Relaxed structures: Fm-3m TiC(100) on P-4m2 InGaAs2(100) [zincblende (110)]

8 cells of TiC(100) on 3 of InGaAs2(100), with [011] along [001]; the film is strained by +1.2% and −3.1% in the plane and +0.6% along its normal. The learned potential PET-MAD placed the film on the substrate, for up to three pairs of terminations. DFT then relaxed up to 6 Å on each side of the interface, with the rest of the substrate held and the rest of the film rigid, and the same atoms of each slab alone.

The interface (36 As, 48 C, 18 Ga, 18 In and 48 Ti atoms), relaxed in r2SCAN+rVV10:
168
Lattice="0 5.929 0 -12.3861 0 0 0 0 50.4" pbc="T T F"
As -10.328 4.101 7.247
As -6.199 4.101 7.247
As -2.07 4.101 7.247
In -8.263 5.509 7.886
In -4.135 5.509 7.886
In -0.006 5.509 7.886
Ga -10.32 2.978 9.447
Ga -6.192 2.978 9.447
Ga -2.063 2.978 9.447
As -8.257 1.605 9.494
As -4.128 1.605 9.494
As 0 1.605 9.494
As -10.321 4.307 11.563
As -6.193 4.307 11.563
As -2.064 4.307 11.563
In -8.256 5.923 11.586
In -4.128 5.923 11.586
In 0.001 5.923 11.586
As -8.257 1.602 13.635
As -4.129 1.602 13.635
As 0 1.602 13.635
Ga -10.322 2.965 13.635
Ga -6.193 2.965 13.635
Ga -2.064 2.965 13.635
In -8.257 0 15.7
In -4.129 0 15.7
In 0 0 15.7
As -10.322 4.327 15.7
As -6.193 4.327 15.7
As -2.064 4.327 15.7
As -8.257 1.602 17.764
As -4.129 1.602 17.764
As 0 1.602 17.764
Ga -10.322 2.965 17.764
Ga -6.193 2.965 17.764
Ga -2.064 2.965 17.764
In -8.257 0 19.828
In -4.129 0 19.828
In 0 0 19.828
As -10.322 4.327 19.828
As -6.193 4.327 19.828
As -2.064 4.327 19.828
As -8.257 1.602 21.893
As -4.129 1.602 21.893
As 0 1.602 21.893
Ga -10.322 2.965 21.893
Ga -6.193 2.965 21.893
Ga -2.064 2.965 21.893
In -8.257 0 23.957
In -4.129 0 23.957
In 0 0 23.957
As -10.322 4.327 23.957
As -6.193 4.327 23.957
As -2.064 4.327 23.957
As -12.38 1.635 25.96
Ga -10.281 2.945 26.003
Ga -6.184 2.925 25.98
Ga -2.091 2.946 26.004
As -8.249 1.569 26.074
As -4.121 1.566 26.077
As -6.18 4.459 27.912
In -12.375 5.812 27.864
As -10.299 4.266 28.081
As -2.066 4.268 28.085
In -8.316 0.003 28.195
In -4.049 0.009 28.206
As -12.357 1.346 29.963
Ga -6.186 3.313 29.993
Ga -10.547 2.989 30.175
Ga -1.777 2.994 30.176
As -8.08 1.634 30.28
As -4.258 1.65 30.288
C -7.721 0.943 32.127
C -4.594 0.942 32.132
C -10.783 3.891 32.062
C -1.533 3.892 32.063
C -7.702 3.92 32.296
C -4.612 3.921 32.303
Ti -6.156 5.334 32.348
Ti -12.351 5.433 32.283
C -10.775 0.929 32.372
C -1.542 0.929 32.373
Ti -12.351 2.397 32.404
Ti -6.155 2.44 32.431
Ti -9.265 5.384 32.386
Ti -3.05 5.384 32.388
Ti -9.271 2.425 32.463
Ti -3.044 2.425 32.465
C -12.35 5.365 34.42
C -9.253 5.38 34.441
C -6.157 5.396 34.42
C -3.061 5.38 34.443
Ti -10.805 0.928 34.508
Ti -7.704 0.939 34.541
Ti -4.61 0.939 34.541
Ti -1.508 0.928 34.509
C -12.35 2.43 34.467
C -9.249 2.42 34.5
C -6.157 2.41 34.469
C -3.064 2.42 34.502
Ti -10.821 3.901 34.539
Ti -7.713 3.906 34.519
Ti -4.6 3.906 34.52
Ti -1.493 3.901 34.54
C -7.706 0.935 36.632
C -4.608 0.935 36.633
C -10.8 3.9 36.635
C -7.699 3.903 36.644
C -4.614 3.903 36.645
C -1.514 3.9 36.635
C -10.805 0.933 36.651
C -1.508 0.933 36.651
Ti -12.35 2.411 36.672
Ti -9.258 2.417 36.668
Ti -6.157 2.422 36.675
Ti -3.056 2.417 36.669
Ti -12.35 5.388 36.663
Ti -9.256 5.381 36.667
Ti -6.157 5.377 36.671
Ti -3.058 5.381 36.667
Ti -10.802 0.937 38.819
Ti -7.705 0.937 38.819
Ti -4.609 0.937 38.819
Ti -1.512 0.937 38.819
C -12.35 2.416 38.828
C -9.253 2.416 38.828
C -6.157 2.416 38.828
C -3.06 2.416 38.828
Ti -10.802 3.901 38.819
Ti -7.705 3.901 38.819
Ti -4.609 3.901 38.819
Ti -1.512 3.901 38.819
C -12.35 5.38 38.828
C -9.253 5.38 38.828
C -6.157 5.38 38.828
C -3.06 5.38 38.828
C -10.802 0.934 40.99
C -7.706 0.934 40.99
C -4.609 0.934 40.99
C -1.513 0.934 40.99
Ti -12.35 2.419 40.971
Ti -9.253 2.419 40.971
Ti -6.157 2.419 40.971
Ti -3.06 2.419 40.971
C -10.802 3.898 40.99
C -7.706 3.898 40.99
C -4.609 3.898 40.99
C -1.513 3.898 40.99
Ti -12.35 5.383 40.971
Ti -9.253 5.383 40.971
Ti -6.157 5.383 40.971
Ti -3.06 5.383 40.971
Ti -10.802 0.935 43.07
Ti -7.705 0.935 43.07
Ti -4.609 0.935 43.07
Ti -1.512 0.935 43.07
Ti -10.802 3.9 43.07
Ti -7.705 3.9 43.07
Ti -4.609 3.9 43.07
Ti -1.512 3.9 43.07
C -12.35 2.417 43.175
C -9.253 2.417 43.175
C -6.157 2.417 43.175
C -3.06 2.417 43.175
C -12.35 5.382 43.175
C -9.253 5.382 43.175
C -6.157 5.382 43.175
C -3.06 5.382 43.175

The strained slab of Fm-3m TiC(100) alone (48 C and 48 Ti atoms), relaxed in r2SCAN+rVV10:
96
Lattice="0 5.929 0 -12.3861 0 0 0 0 24" pbc="T T F"
C -10.799 0.921 6.547
C -7.702 0.922 6.547
C -4.606 0.921 6.547
C -1.509 0.921 6.547
C -10.798 3.886 6.547
C -7.702 3.886 6.547
C -4.605 3.886 6.547
C -1.509 3.886 6.547
Ti -12.347 2.404 6.65
Ti -9.25 2.404 6.65
Ti -6.154 2.404 6.65
Ti -3.057 2.404 6.65
Ti -12.347 5.368 6.65
Ti -9.25 5.368 6.65
Ti -6.154 5.368 6.65
Ti -3.057 5.368 6.65
C -12.347 2.404 8.736
C -9.25 2.404 8.736
C -6.154 2.404 8.736
C -3.057 2.404 8.736
C -12.347 5.368 8.736
C -9.25 5.368 8.736
C -6.154 5.368 8.736
C -3.057 5.368 8.736
Ti -10.798 0.922 8.768
Ti -7.702 0.922 8.768
Ti -4.605 0.922 8.768
Ti -1.509 0.922 8.768
Ti -10.798 3.886 8.768
Ti -7.702 3.886 8.768
Ti -4.605 3.886 8.768
Ti -1.509 3.886 8.768
C -10.798 0.921 10.907
C -7.702 0.921 10.907
C -4.605 0.921 10.907
C -1.509 0.921 10.907
Ti -12.347 2.404 10.922
Ti -9.25 2.404 10.922
Ti -6.154 2.404 10.922
Ti -3.057 2.404 10.922
C -10.798 3.886 10.907
C -7.702 3.886 10.907
C -4.605 3.886 10.907
C -1.509 3.886 10.907
Ti -12.347 5.368 10.922
Ti -9.25 5.368 10.922
Ti -6.154 5.368 10.922
Ti -3.057 5.368 10.922
Ti -10.799 0.923 13.082
Ti -7.702 0.923 13.082
Ti -4.606 0.923 13.082
Ti -1.509 0.923 13.082
C -12.346 2.402 13.091
C -9.25 2.402 13.091
C -6.153 2.402 13.091
C -3.057 2.402 13.091
Ti -10.799 3.887 13.082
Ti -7.702 3.887 13.082
Ti -4.606 3.887 13.082
Ti -1.509 3.887 13.082
C -12.346 5.366 13.091
C -9.25 5.366 13.091
C -6.153 5.366 13.091
C -3.057 5.366 13.091
Ti -12.347 2.405 15.234
Ti -9.25 2.405 15.234
Ti -6.154 2.405 15.234
Ti -3.057 2.405 15.234
Ti -12.347 5.369 15.234
Ti -9.25 5.369 15.234
Ti -6.154 5.369 15.234
Ti -3.057 5.369 15.234
C -10.799 0.92 15.253
C -7.703 0.92 15.253
C -4.606 0.92 15.253
C -1.51 0.92 15.253
C -10.799 3.885 15.253
C -7.703 3.885 15.253
C -4.606 3.885 15.253
C -1.51 3.885 15.253
Ti -10.799 0.921 17.333
Ti -7.702 0.921 17.333
Ti -4.606 0.921 17.333
Ti -1.509 0.921 17.333
Ti -10.799 3.886 17.333
Ti -7.702 3.886 17.333
Ti -4.606 3.886 17.333
Ti -1.509 3.886 17.333
C -12.347 2.403 17.438
C -9.25 2.403 17.438
C -6.154 2.403 17.438
C -3.057 2.403 17.438
C -12.347 5.368 17.438
C -9.25 5.368 17.438
C -6.154 5.368 17.438
C -3.057 5.368 17.438

The interface (36 As, 48 C, 18 Ga, 18 In and 48 Ti atoms), relaxed in r2SCAN+rVV10:
168
Lattice="0 5.929 0 -12.3861 0 0 0 0 50.4" pbc="T T F"
As -8.261 1.472 7.07
As -4.133 1.472 7.07
As -0.004 1.472 7.07
Ga -10.325 2.571 7.839
Ga -6.197 2.571 7.839
Ga -2.068 2.571 7.839
In -8.256 0.029 9.305
In -4.128 0.029 9.305
In 0.001 0.029 9.305
As -10.323 4.346 9.5
As -6.194 4.346 9.5
As -2.065 4.346 9.5
As -12.384 1.565 11.476
As -8.255 1.565 11.476
As -4.127 1.565 11.476
Ga -10.32 2.944 11.541
Ga -6.191 2.944 11.541
Ga -2.063 2.944 11.541
In -8.257 0 13.577
In -4.129 0 13.577
In 0 0 13.577
As -10.322 4.327 13.577
As -6.193 4.327 13.577
As -2.064 4.327 13.577
As -8.257 1.602 15.641
As -4.129 1.602 15.641
As 0 1.602 15.641
Ga -10.322 2.965 15.641
Ga -6.193 2.965 15.641
Ga -2.064 2.965 15.641
In -8.257 0 17.706
In -4.129 0 17.706
In 0 0 17.706
As -10.322 4.327 17.706
As -6.193 4.327 17.706
As -2.064 4.327 17.706
As -8.257 1.602 19.77
As -4.129 1.602 19.77
As 0 1.602 19.77
Ga -10.322 2.965 19.77
Ga -6.193 2.965 19.77
Ga -2.064 2.965 19.77
In -8.257 0 21.834
In -4.129 0 21.834
In 0 0 21.834
As -10.322 4.327 21.834
As -6.193 4.327 21.834
As -2.064 4.327 21.834
As -8.257 1.602 23.899
As -4.129 1.602 23.899
As 0 1.602 23.899
Ga -10.322 2.965 23.899
Ga -6.193 2.965 23.899
Ga -2.064 2.965 23.899
As -10.284 4.374 25.866
As -2.106 4.375 25.866
In -0.002 5.895 25.939
In -8.202 0.028 26.006
In -4.188 0.028 26.006
As -6.195 4.283 26.065
Ga -10.373 2.977 27.842
Ga -2.019 2.977 27.842
As -0.003 1.603 27.948
As -8.278 1.638 28.099
As -4.114 1.639 28.099
Ga -6.196 2.954 28.221
As -10.455 4.194 29.876
As -1.941 4.194 29.875
In -0.005 0.005 29.994
In -8.583 0.002 30.099
In -3.814 0.003 30.099
As -6.198 4.324 30.404
C -6.199 3.448 32.234
C -9.254 0.478 32.342
C -3.144 0.478 32.343
C -0.006 0.477 32.302
Ti -10.831 1.981 32.532
Ti -1.567 1.981 32.532
C -0.006 3.425 32.516
Ti -10.832 4.88 32.515
Ti -1.565 4.88 32.515
C -6.199 0.508 32.55
Ti -7.75 1.956 32.589
Ti -4.648 1.956 32.589
C -9.258 3.425 32.554
C -3.14 3.425 32.554
Ti -7.742 4.923 32.628
Ti -4.656 4.923 32.628
C -10.843 1.936 34.617
C -1.555 1.936 34.617
C -10.843 4.926 34.634
C -1.555 4.926 34.633
Ti -9.315 0.469 34.708
Ti -6.199 0.481 34.7
Ti -3.083 0.469 34.708
Ti -0.006 0.467 34.677
C -7.741 1.96 34.651
C -4.657 1.96 34.651
Ti -9.295 3.436 34.691
Ti -3.103 3.436 34.691
Ti -0.006 3.438 34.662
C -7.743 4.915 34.676
C -4.655 4.916 34.676
Ti -6.199 3.446 34.762
C -9.294 0.47 36.815
C -6.199 0.473 36.848
C -3.104 0.47 36.815
C -0.006 0.47 36.812
Ti -10.851 1.955 36.84
Ti -1.547 1.955 36.84
C -9.303 3.433 36.837
C -6.199 3.437 36.821
C -3.095 3.433 36.837
C -0.006 3.433 36.821
Ti -10.851 4.912 36.84
Ti -1.547 4.912 36.84
Ti -7.755 1.948 36.851
Ti -4.643 1.948 36.851
Ti -7.753 4.922 36.858
Ti -4.645 4.922 36.858
Ti -9.296 0.472 39.003
Ti -6.199 0.472 39.003
Ti -3.103 0.472 39.003
Ti -0.006 0.472 39.003
C -10.844 1.951 39.012
C -7.747 1.951 39.012
C -4.651 1.951 39.012
C -1.554 1.951 39.012
Ti -9.296 3.436 39.003
Ti -6.199 3.436 39.003
Ti -3.103 3.436 39.003
Ti -0.006 3.436 39.003
C -10.844 4.915 39.012
C -7.747 4.915 39.012
C -4.651 4.915 39.012
C -1.554 4.915 39.012
C -9.297 0.469 41.174
C -6.2 0.469 41.174
C -3.103 0.469 41.174
C -0.007 0.469 41.174
Ti -10.844 1.954 41.155
Ti -7.748 1.954 41.155
Ti -4.651 1.954 41.155
Ti -1.554 1.954 41.155
C -9.297 3.433 41.174
C -6.2 3.433 41.174
C -3.103 3.433 41.174
C -0.007 3.433 41.174
Ti -10.844 4.918 41.155
Ti -7.748 4.918 41.155
Ti -4.651 4.918 41.155
Ti -1.554 4.918 41.155
Ti -9.296 0.47 43.254
Ti -6.199 0.47 43.254
Ti -3.103 0.47 43.254
Ti -0.006 0.47 43.254
Ti -9.296 3.435 43.254
Ti -6.199 3.435 43.254
Ti -3.103 3.435 43.254
Ti -0.006 3.435 43.254
C -10.844 1.952 43.359
C -7.747 1.952 43.359
C -4.651 1.952 43.359
C -1.554 1.952 43.359
C -10.844 4.917 43.359
C -7.747 4.917 43.359
C -4.651 4.917 43.359
C -1.554 4.917 43.359
